Relaxed surfaces of ZrPtAu2 (Pmmn)

Miller indices refer to the conventional cell with roughly a = 5.7 Å, b = 4.8 Å, c = 5.1 Å. A slab's termination, or an adsorbate's site, needn't be the most stable one. Unless it was free, the lattice is the bulk crystal's, which may come from another functional.

A (001) slab (12 Au, 6 Pt and 6 Zr atoms), relaxed in r2SCAN:
24
Lattice="4.8833 0 0 0 5.6198 0 0 0 28.8764" pbc="T T F"
Au 0 1.393 7.556
Au 0 4.227 7.556
Pt 2.442 0 8.525
Zr 2.442 2.81 8.598
Zr 0 0 9.973
Pt 0 2.81 10.096
Au 2.442 1.39 11.106
Au 2.442 4.23 11.106
Au 0 1.414 12.635
Au 0 4.206 12.635
Pt 2.442 0 13.71
Zr 2.442 2.81 13.74
Zr 0 0 15.136
Pt 0 2.81 15.166
Au 2.442 1.396 16.242
Au 2.442 4.224 16.242
Au 0 1.42 17.77
Au 0 4.2 17.77
Pt 2.442 0 18.78
Zr 2.442 2.81 18.904
Zr 0 0 20.279
Pt 0 2.81 20.351
Au 2.442 1.417 21.321
Au 2.442 4.203 21.321

A (010) slab (12 Au, 6 Pt and 6 Zr atoms), relaxed in r2SCAN:
24
Lattice="5.1256 0 0 0 5.6198 0 0 0 27.2082" pbc="T T F"
Au 0.656 1.419 7.389
Au 0.656 4.201 7.389
Zr 3.148 0 7.65
Pt 3.204 2.81 7.567
Zr 1.829 2.81 9.86
Pt 1.827 0 9.991
Au 4.365 1.389 9.965
Au 4.365 4.23 9.965
Pt 3.261 2.81 12.344
Zr 3.264 0 12.413
Au 0.747 1.421 12.387
Au 0.747 4.199 12.387
Au 4.378 1.389 14.821
Zr 1.861 2.81 14.795
Au 4.378 4.231 14.821
Pt 1.865 0 14.865
Au 0.76 1.421 17.243
Pt 3.299 2.81 17.217
Au 0.76 4.199 17.243
Zr 3.297 0 17.348
Pt 1.922 0 19.641
Zr 1.977 2.81 19.559
Au 4.47 1.391 19.819
Au 4.47 4.229 19.819

A (201) slab (20 Au, 10 Pt and 10 Zr atoms), relaxed in r2SCAN:
40
Lattice="4.8833 0 0 0 11.6905 0 0 0 25.6063" pbc="T T F"
Au 2.442 3.233 7.547
Au 2.442 8.994 7.521
Pt 2.442 6.132 7.603
Zr 2.442 0.277 7.744
Au 0 4.534 8.037
Au 0 10.377 7.982
Pt 0 1.561 8.143
Zr 0 7.39 8.253
Zr 2.442 4.834 9.931
Pt 2.442 10.629 9.99
Au 2.442 1.851 10.073
Au 2.442 7.741 10.053
Zr 0 0.233 10.519
Au 0 3.214 10.636
Pt 0 6.088 10.649
Au 0 9.035 10.697
Au 2.442 0.462 12.488
Pt 2.442 3.403 12.482
Au 2.442 6.272 12.451
Zr 2.442 9.27 12.525
Au 0 1.773 13.118
Zr 0 4.656 13.081
Pt 0 10.522 13.124
Au 0 7.654 13.155
Au 2.442 4.89 14.91
Pt 2.442 7.838 14.958
Au 2.442 10.712 14.971
Zr 2.442 2.002 15.087
Au 0 0.384 15.534
Pt 0 3.296 15.616
Au 0 6.185 15.553
Zr 0 9.091 15.675
Zr 2.442 6.535 17.353
Pt 2.442 0.674 17.463
Au 2.442 3.549 17.624
Au 2.442 9.391 17.569
Zr 0 1.958 17.862
Pt 0 7.793 18.003
Au 0 4.932 18.085
Au 0 10.693 18.059

A (100) slab (24 Au, 12 Pt and 12 Zr atoms), relaxed in r2SCAN:
48
Lattice="4.8833 0 0 0 10.2511 0 0 0 31.8929" pbc="T T F"
Au 2.442 4.467 7.517
Au 0 5.858 7.67
Pt 0 3.311 8.808
Pt 0 8.355 8.916
Zr 2.442 6.98 9.013
Zr 2.442 2.024 9.065
Au 0 0.705 9.797
Au 2.442 9.556 10.163
Au 0 5.843 10.43
Au 2.442 4.435 10.458
Zr 0 3.181 11.568
Zr 0 8.471 11.593
Pt 2.442 1.812 11.7
Pt 2.442 7.037 11.706
Au 0 0.758 13.067
Au 2.442 9.521 13.089
Au 2.442 4.378 13.195
Au 0 5.904 13.172
Pt 0 3.27 14.511
Pt 0 8.42 14.527
Zr 2.442 1.864 14.59
Zr 2.442 7.004 14.597
Au 0 0.746 15.88
Au 0 5.865 15.928
Au 2.442 4.38 16.013
Au 2.442 9.512 15.965
Zr 0 3.262 17.303
Zr 0 8.372 17.296
Pt 2.442 1.855 17.382
Pt 2.442 6.957 17.366
Au 0 0.748 18.698
Au 2.442 9.472 18.721
Au 2.442 4.367 18.826
Au 0 5.856 18.804
Pt 0 3.314 20.193
Pt 0 8.339 20.187
Zr 2.442 1.945 20.324
Zr 2.442 6.906 20.3
Au 0 0.69 21.434
Au 2.442 9.534 21.463
Au 0 5.82 21.73
Au 2.442 4.42 22.096
Zr 0 3.102 22.828
Zr 0 8.397 22.88
Pt 2.442 7.022 22.977
Pt 2.442 1.815 23.085
Au 2.442 9.519 24.223
Au 0 0.659 24.376
